Relaxed structures: amorphous In41Sn23Zn22W14 oxide

A learned potential made each cell by melting and quenching, and DFT then relaxed it at 0 K.

A cell of the glass, with its volume free (In16O65Sn9W5Zn8), relaxed in r2SCAN+rVV10:
103
Lattice="10.9597 0 0 0 10.9597 0 0 0 10.9597" pbc="T T T"
O 8.271 4.867 0.04
O 3.623 7.427 0.098
O 1.173 1.836 0.185
Zn 1.628 6.371 0.634
O 2.679 9.861 0.65
O 9.949 2.833 0.892
Sn 6.953 8.552 0.893
Sn 10.181 9.016 1.005
O 4.756 5.186 1.203
Zn 7.098 5.497 1.415
Zn 4.963 0.335 1.463
O 2.335 4.096 1.452
O 5.254 9.289 1.636
Sn 8.03 2.337 1.689
W 0.563 3.519 1.691
In 1.647 0.39 1.754
Sn 3.381 8.516 1.964
O 8.37 9.479 2.043
O 10.814 10.51 2.113
O 6.662 0.88 2.183
O 2.469 6.662 2.366
O 7.134 7.14 2.53
O 3.457 0.685 2.608
O 7.306 3.968 2.594
W 3.693 4.708 2.832
O 10.847 4.765 2.772
O 0.99 2.251 2.86
O 10.49 7.742 2.93
O 9.046 1.474 3.134
O 4.368 3.109 3.085
O 1.998 9.392 3.298
Sn 7.872 10.888 3.568
O 4.979 5.609 3.8
O 4.14 8.297 3.842
Zn 0.112 9.607 3.818
In 0.89 6.286 3.92
O 2.388 4.701 4.074
Sn 5.845 7.387 4.162
In 8.799 7.737 4.188
In 3.551 1.616 4.382
Zn 7.422 4.471 4.4
O 6.89 9.116 4.477
O 9.306 9.8 4.719
O 7.431 6.389 5.122
Sn 2.764 9.109 5.146
O 7.128 0.763 5.266
O 3.901 10.791 5.397
O 2.015 7.134 5.526
O 10.181 6.541 5.574
O 4.764 2.659 5.741
O 0.802 9.582 5.737
O 8.412 3.768 5.823
O 10.22 1.678 5.934
O 2.044 1.775 6.049
O 5.202 7.493 6.102
O 0.39 4.124 6.429
In 6.69 10.053 6.44
Zn 8.007 1.983 6.539
In 10.037 10.599 6.544
O 5.921 4.837 6.762
W 0.62 2.388 6.937
Sn 9.521 4.955 6.949
In 0.465 7.63 7.016
In 3.51 6.737 7.093
O 3.1 8.928 7.159
W 4.869 3.451 7.313
Sn 6.618 6.687 7.282
In 3.588 0.026 7.443
O 3.405 4.596 7.405
O 7.622 8.386 7.431
O 8.296 0.096 7.701
O 6.546 2.507 7.996
O 5.492 10.572 8.01
O 10.424 9.092 8.075
O 0.061 0.951 8.159
O 3.929 2.053 8.22
O 8.02 5.627 8.183
O 10.556 6.01 8.347
O 9.517 3.238 8.41
O 1.953 7.046 8.499
O 1.396 2.963 8.637
O 5.005 6.798 8.666
In 1.328 4.998 8.997
In 8.557 9.324 9.104
O 2.384 10.726 9.144
Zn 0.517 10.32 9.196
In 7.628 3.828 9.354
In 6.312 0.792 9.507
O 5.512 4.355 9.535
In 2.55 8.673 9.811
In 2.868 1.812 9.999
In 10.072 1.786 9.974
O 3.088 5.161 10.096
Zn 9.651 6.048 10.339
O 6.984 9.888 10.336
W 4.76 5.823 10.365
O 9.989 10.539 10.41
O 7.841 1.963 10.575
O 4.709 1.275 10.755
O 8.857 7.889 10.85
O 0.368 5.031 10.948
O 6.254 6.868 10.931
O 0.704 8.049 10.951

A cell of the glass, with its volume free (In14O63Sn8W6Zn8), relaxed in r2SCAN+rVV10:
99
Lattice="11.0579 0 0 0 11.0579 0 0 0 11.0579" pbc="T T T"
O 7.623 1.822 0.024
O 0.686 8.57 0.021
O 4.351 8.597 0.059
Sn 2.532 9.339 0.071
O 3.053 3.198 0.453
O 3.541 5.66 0.579
O 10.752 6.366 0.58
O 7.717 10.121 0.585
O 7.879 4.501 0.74
O 6.47 6.95 0.739
O 2.39 0.06 0.845
Zn 4.375 7.275 1.424
Sn 7.88 8.337 1.355
Sn 9.74 4.94 1.549
O 5.394 3.791 1.7
In 4.3 0.319 1.828
In 7.46 2.487 1.933
In 0.646 7.444 2.05
O 2.56 8.288 1.968
O 9.778 8.916 2.066
W 3.627 3.591 2.181
O 6.206 0.951 2.409
In 6.642 5.406 2.368
O 8.517 6.454 2.514
O 9.404 3.276 2.727
O 3.292 1.967 2.767
O 2.403 4.716 2.882
O 6.634 8.798 2.87
O 5.004 6.442 3.048
O 10.969 5.733 3.135
O 8.768 0.156 3.419
O 0.341 0.209 3.48
O 4.245 10.226 3.541
W 10.082 9.952 3.648
O 7.05 3.703 3.821
O 0.549 8.552 3.803
In 6.808 10.709 3.842
O 4.484 3.77 4.14
In 2.505 9.161 4.053
Sn 5.688 7.763 4.366
In 1.054 4.613 4.505
In 9.347 6.72 4.538
O 8.923 8.813 4.603
Sn 8.815 3.318 4.766
O 7.189 6.544 5.042
O 5.793 1.431 5.072
O 3.738 7.737 5.091
O 1.473 2.727 5.206
Zn 4.293 0.118 5.304
O 6.12 9.455 5.344
Sn 0.518 0.962 5.399
O 9.985 4.776 5.366
W 5.537 3.246 5.473
O 2.33 10.753 5.543
O 9.651 1.793 5.65
O 10.613 10.256 5.569
O 7.351 3.213 6.296
O 10.43 7.207 6.257
O 5.337 5.014 6.373
O 1.961 5.22 6.365
O 4.237 2.705 6.676
In 3.684 6.363 6.704
In 9.503 9.025 6.826
O 8.041 10.625 6.999
Zn 0.051 5.679 7.146
In 6.933 6.189 7.15
Zn 8.258 1.433 7.167
O 4.638 10.704 7.178
In 2.129 2.972 7.289
Sn 6.404 9.502 7.342
O 0.895 1.123 7.353
O 5.232 7.668 7.479
O 7.829 7.999 7.546
In 2.444 10.755 7.729
O 0.128 3.815 7.911
Zn 4.887 1.399 8.124
O 6.663 1.438 8.678
O 3.094 1.483 8.687
O 9.14 2.257 8.832
O 7.603 5.121 8.823
O 10.379 9.046 8.804
O 3.671 6.208 8.933
O 11.019 6.4 8.988
O 2.672 9.249 9.094
O 2.231 3.978 9.242
Zn 4.542 8.305 9.229
O 6.134 9.63 9.294
W 10.715 2.895 9.42
In 7.243 3.246 9.639
O 5.16 3.936 9.753
O 0.685 1.616 10.022
W 10.49 7.728 9.995
W 3.616 4.777 10.06
Sn 6.637 0.148 10.427
Zn 7.376 6.112 10.382
Zn 2.712 1.478 10.565
O 8.744 7.598 10.566
O 4.806 0.708 10.922
O 10.346 3.875 10.863

A cell of the glass, with its volume free (In16O65Sn9W5Zn8), relaxed in r2SCAN+rVV10:
103
Lattice="11.0149 0 0 0 11.0149 0 0 0 11.0149" pbc="T T T"
Zn 3.142 0.833 0.04
O 8.765 7.029 0.039
O 6.795 1.891 0.369
O 9.451 0.381 0.454
O 9.077 4.029 0.458
Sn 4.854 8.779 0.454
O 0.174 6.303 0.581
Sn 10.057 2.33 0.731
O 5.333 3.932 0.802
O 3.409 7.354 0.966
O 5.93 7.149 1.063
W 10.632 7.941 1.082
O 7.856 9.261 1.161
Sn 4.573 5.685 1.446
In 7.326 3.571 1.619
Zn 2.422 2.993 1.711
O 2.568 4.977 1.715
O 0.621 2.289 1.808
O 3.436 1.313 1.867
W 8.277 10.849 1.86
O 1.007 8.633 1.952
In 7.678 7.156 2.078
O 8.691 1.856 2.263
O 4.527 9.484 2.404
O 6.635 0.16 2.624
O 9.612 7.71 2.603
O 7.268 5.279 2.789
In 5.017 1.557 3.014
In 2.611 9.092 3.163
O 9.257 10.308 3.198
O 4.524 5.198 3.409
O 6.617 2.752 3.59
Zn 0.451 2.51 3.732
O 2.282 3.18 3.896
Sn 2.464 5.319 3.851
O 0.437 5.577 3.916
O 9.774 3.642 3.997
O 2.862 7.286 4.1
O 7.224 8.116 4.072
In 5.86 9.734 4.15
Zn 9.157 8.603 4.378
In 8.596 1.924 4.532
In 6.187 4.592 4.548
O 10.544 1.201 4.735
O 4.775 0.453 4.783
W 10.11 5.114 5.125
O 1.938 9.775 5.063
O 7.433 0.152 5.345
O 9.719 6.963 5.457
O 8.285 4.851 5.639
O 4.958 2.985 5.786
O 2.749 4.966 5.78
O 5.029 8.726 5.812
Zn 6.529 7.346 5.869
In 2.912 2.915 5.995
O 9.861 9.49 5.993
In 0.518 0.038 6.108
In 3.011 8.117 6.059
Sn 5.955 1.346 6.212
O 5.958 5.566 6.373
O 7.616 2.533 6.518
O -0.001 4.496 6.482
O 1.216 7.193 6.724
O 1.676 1.603 7.017
Sn 10.509 7.957 7.102
In 8.222 10.399 7.179
O 7.257 8.422 7.322
O 9.978 0.641 7.537
Sn 7.247 4.459 7.537
In 2.101 5.544 7.658
O 3.683 6.907 7.654
O 6.032 0.151 7.83
Zn 5.369 9.26 7.772
O 3.351 9.673 7.927
Zn 9.266 2.325 8.068
O 0.587 9.552 8.073
O 3.11 3.651 8.157
O 8.979 4.124 8.442
O 9.598 6.968 8.517
O 6.111 3.192 8.801
Zn 5.08 6.522 8.802
O 6.939 5.973 8.927
In 1.455 2.528 8.956
O 8.011 1.138 9.128
O 8.692 9.587 9.066
W 2.135 9.528 9.21
Sn 7.826 7.794 9.3
O 0.912 4.94 9.363
In 10.251 10.897 9.549
O 5.701 8.287 9.595
O 4.524 1.452 9.714
O 1.923 7.829 9.675
O 1.462 0.213 9.811
O 10.61 2.144 9.799
Sn 4.388 3.527 9.826
W 6.369 1.036 9.87
In 9.825 5.327 9.919
O 4.049 5.487 10.189
O 2.632 2.858 10.702
O 3.327 9.883 10.708
O 6.066 10.498 10.693
In 2.091 6.005 10.842
O 10.659 9.102 10.765

A cell of the glass, with its volume free (In16O64Sn8W5Zn9), relaxed in r2SCAN+rVV10:
102
Lattice="10.8321 0 0 0 10.8321 0 0 0 10.8321" pbc="T T T"
O 4.304 3.603 0.037
O 0.502 2.553 0.22
O 8.317 3.134 0.546
O 3.136 6.573 0.592
O 10.397 10.407 0.597
W 1.195 5.921 0.674
O 10.452 5.038 0.765
O 5.548 7.174 0.886
Zn 1.618 1.129 1.044
O 8.414 8.625 1.106
W 3.854 8.213 1.491
O 3.529 1.336 1.558
O 5.917 2.262 1.553
O 7.955 5.717 1.634
O 8.618 0.899 1.728
O 2.203 8.877 1.713
O 4.806 9.802 1.798
W 4.033 3.319 1.854
O 2.277 3.737 1.929
W 9.098 9.9 2.092
O 4.65 4.895 2.382
Sn 7.65 2.575 2.516
Zn 0.498 3.022 2.496
O 1.282 6.236 2.467
In 6.18 6.22 2.702
O 0.849 1.066 2.816
O 9.444 3.361 3.058
O 4.268 7.557 3.157
O 10.366 9.212 3.215
O 7.701 9.973 3.238
In 4.472 0.457 3.326
In 8.85 5.338 3.528
O 6.929 4.217 3.637
O 4.452 2.588 3.662
O 7.566 6.974 4.002
O 7.099 1.815 4.404
O 0.787 3.571 4.425
In 1.447 5.599 4.405
O 2.859 10.3 4.363
Sn 0.771 10.749 4.455
O 9.601 0.625 4.743
Zn 9.989 2.502 4.843
Zn 3.645 8.543 4.78
O 10.2 6.177 4.924
O 5.552 10.466 4.917
Zn 9.724 8.175 5.017
Sn 7.628 10.775 5.12
Sn 5.805 3.326 5.201
O 3.082 4.634 5.283
O 2.247 7.268 5.452
O 0.353 9.266 5.74
O 5.676 5.294 5.806
O 8.146 8.955 5.833
In 6.82 7.314 5.903
O 1.185 1.138 6.045
In 2.112 2.981 6.019
O 9.093 3.67 6.084
Zn 4.181 0.099 6.248
O 4.225 2.122 6.225
O 4.843 7.893 6.248
In 3.791 6.007 6.622
Sn 9.863 5.337 6.943
O 7.693 0.649 7.058
O 8.023 6.13 7.146
Sn 1.421 8.241 7.092
O 6.524 3.152 7.235
O 0.809 4.351 7.267
O 2.846 9.893 7.332
O 10.631 7.096 7.469
In 8.555 2.508 7.699
O 5.533 10.215 7.731
Zn 6.54 5.09 7.878
In 1.337 0.471 8.084
O 2.753 7.165 8.148
In 4.469 2.763 8.235
O 2.347 2.411 8.286
O 4.398 4.811 8.277
In 4.307 8.565 8.343
O 10.459 1.723 8.614
O 0.487 9.363 8.646
W 6.981 10.729 8.726
Zn 9.68 8.089 8.807
O 8.161 9.381 8.773
O 9.545 4.258 8.93
O 5.72 7.164 8.968
Sn 0.753 3.451 9.134
O 5.386 1.383 9.45
O 7.89 1.4 9.464
O 6.677 4.663 9.88
O 8.663 6.868 9.885
O 1.81 4.862 10.095
O 2.215 0.296 10.177
In 4.648 5.675 10.172
In 7.022 7.98 10.446
O 3.755 8.945 10.401
O 6.318 10.032 10.355
Zn 6.455 2.772 10.533
In 1.256 9.326 10.637
In 9.602 1.469 10.731
Sn 8.573 5.04 10.672
O 0.551 7.383 10.715
In 4.347 0.157 10.801

A cell of the glass, with its volume free (In14O62Sn9W5Zn8), relaxed in r2SCAN+rVV10:
98
Lattice="10.8385 0 0 0 10.8385 0 0 0 10.8385" pbc="T T T"
O 1.235 2.042 0.033
In 6.576 9.83 0.248
O 9.239 3.042 0.297
O 4.798 4.886 0.454
O 4.459 7.437 0.619
O 4.421 10.141 0.631
O 6.523 1.05 0.706
In 8.408 4.988 0.799
In 0.349 3.526 1.149
O 9.667 0.185 1.289
In 2.877 5.82 1.284
O 6.877 3.454 1.432
In 2.897 8.855 1.489
In 8.22 1.661 1.693
O 6.864 6.11 1.659
O 9.168 8.356 1.659
O 1.002 9.771 1.809
In 4.631 1.079 1.88
O 9.954 4.902 2.265
O 6.596 9.211 2.324
Sn 5.568 4.632 2.476
O 1.916 4.34 2.552
O 1.931 7.163 2.611
O 2.676 1.035 2.724
Zn 7.554 7.603 2.688
W 10.332 9.373 2.701
O 4.211 3.053 2.766
O 4.247 5.969 2.955
O 0.441 2.434 3.11
W 2.284 2.644 3.406
O 3.839 9.152 3.365
O 5.73 0.746 3.611
In 0.43 5.979 3.679
O 8.26 2.017 3.778
Zn 9.539 3.412 3.818
O 10.618 8.047 3.877
O 9.991 10.654 3.859
Sn 5.679 9.632 4.139
O 6.481 4.331 4.216
In 3.372 7.305 4.323
Zn 6.3 2.409 4.396
O 8.089 6.967 4.528
O 7.641 9.53 4.881
Zn 8.637 0.446 5.022
O 10.231 4.642 5.019
O 5.45 7.722 5.034
O 1.899 5.856 5.123
O 2.394 2.684 5.163
Zn 6.318 5.968 5.221
O 2.56 10.809 5.411
W 8.398 8.097 5.98
O 5.644 2.309 6.246
O 5.382 10.278 6.206
O 0.269 1.64 6.341
O 4.406 5.212 6.338
O 9.729 9.267 6.347
O 3.154 7.76 6.442
In 0.171 3.734 6.631
W 1.767 0.679 6.744
O 8.262 0.716 6.896
O 7.074 5.169 6.974
Sn 2.609 5.901 6.963
O 9.293 6.8 7.063
O 7.119 8.227 7.243
In 4.962 8.429 7.172
Sn 5.558 3.962 7.343
Sn 6.352 0.803 7.362
O 1.103 10.084 7.593
O 1.843 4.171 7.751
O 2.903 1.333 8.106
O 9.643 3.984 8.2
O 1.306 6.849 8.23
In 9.44 10.251 8.173
Sn 8.474 5.568 8.363
O 6.945 2.517 8.638
O 3.633 9.21 8.667
O 4.975 6.723 8.817
O 4.478 3.749 8.935
O 5.7 0.001 9.034
O 10.22 1.085 9.094
Sn 1.741 8.639 9.054
Zn 8.893 2.459 9.168
In 2.542 3.145 9.521
Sn 3.825 0.135 9.672
O 10.68 9.177 9.696
O 7.066 5.105 9.845
O 8.194 9.86 9.791
Zn 0.623 6.15 9.921
O 9.496 6.263 10.094
O 2.03 10.339 10.312
In 5.856 2.967 10.415
W 5.628 6.519 10.465
O 6.958 7.744 10.465
Zn 9.083 8.242 10.485
Sn 0.235 0.286 10.726
O 3.995 1.903 10.714
O 1.648 4.717 10.71
O 1.925 7.536 10.781

A cell of the glass, with its volume free (In16O63Sn8W5Zn8), relaxed in r2SCAN+rVV10:
100
Lattice="10.9411 0 0 0 10.9411 0 0 0 10.9411" pbc="T T T"
O 6.116 7.281 0.008
O 0.568 7.438 0
O 4.298 1.956 0.088
Zn 6.047 1.178 0.632
W 6.11 5.453 0.652
O 8.92 7.595 0.717
O 1.458 1.887 0.835
O 1.591 5.091 0.929
O 10.508 10.43 0.907
O 7.516 4.398 1.028
O 4.616 4.62 1.161
In 4.986 8.775 1.202
Sn 3.163 0.852 1.309
O 3.238 7.751 1.302
In 1.44 8.858 1.329
Zn 8.505 9.414 1.333
Sn 10.309 6.382 1.524
O 4.802 10.745 1.565
O 9.696 2.485 1.656
In 3.161 5.831 2.048
In 0.757 3.442 2.139
O 7.058 1.236 2.262
O 5.971 6.38 2.337
O 6.68 9.075 2.441
O 1.843 10.563 2.496
In 10.289 0.682 2.735
O 0.42 7.708 2.72
Zn 8.051 2.78 2.782
O 10.429 4.922 2.866
O 9.115 9.925 3.147
O 3.38 1.38 3.254
O 2.37 4.368 3.457
O 8.893 6.934 3.603
Sn 6.993 7.487 3.613
O 0.716 1.934 3.685
In 7.142 10.781 3.826
O 3.24 6.651 3.984
O 7.744 4.135 4.152
O 8.75 1.353 4.286
In 10.217 8.509 4.259
W 2.318 0.04 4.352
Zn 3.498 2.869 4.407
Zn 9.47 5.197 4.527
O 5.154 3.761 4.635
O 3.369 9.657 4.63
O 0.57 10.355 4.887
W 2.286 5.594 5.087
O 6.146 6.323 5.086
O 7.241 8.863 5.084
O 5.87 0.534 5.448
Zn 0.942 2.688 5.444
O 0.618 6.298 5.352
W 6.492 4.519 5.487
O 2.744 1.228 5.658
O 10.132 3.773 5.855
O 2.393 3.902 5.866
Sn 9.043 2.073 6.072
O 8.29 5.743 6.284
O 10.172 8.545 6.333
O 7.305 2.974 6.52
O 3.061 6.34 6.559
O 0.07 1.485 6.749
In 7.325 7.555 6.696
Sn 10.738 10.394 6.977
O 8.808 0.336 7.1
W 5.289 0.414 7.139
O 5.64 4.716 7.171
In 1.147 7.523 7.162
O 3.993 10.211 7.348
O 1.528 9.506 7.521
In 9.709 5.079 7.65
O 5.581 7.565 7.936
O 4.943 1.977 7.998
O 6.547 10.524 8.13
Zn 0.649 2.531 8.313
In 4.266 5.954 8.349
O 0.57 4.363 8.413
O 10.723 6.748 8.505
O 8.151 8.07 8.539
In 6.536 3.35 8.615
O 8.47 4.01 8.849
O 2.51 7.227 8.941
In 2.972 9.351 9.05
O 1.909 1.357 9.088
O 10.358 10.139 9.079
In 8.423 0.403 9.228
O 3.03 4.625 9.403
Sn 6.45 8.651 9.424
O 10.085 1.784 9.673
Zn 3.243 2.731 9.659
O 5.847 5.012 9.804
In 9.81 8.163 9.804
Sn 1.225 5.632 9.901
O 7.24 1.937 10.106
O 4.749 9.405 10.072
Sn 0.565 0.555 10.431
O 7.657 9.9 10.561
In 9.055 3.342 10.741
O 10.225 5.11 10.844
O 2.176 10.244 10.798
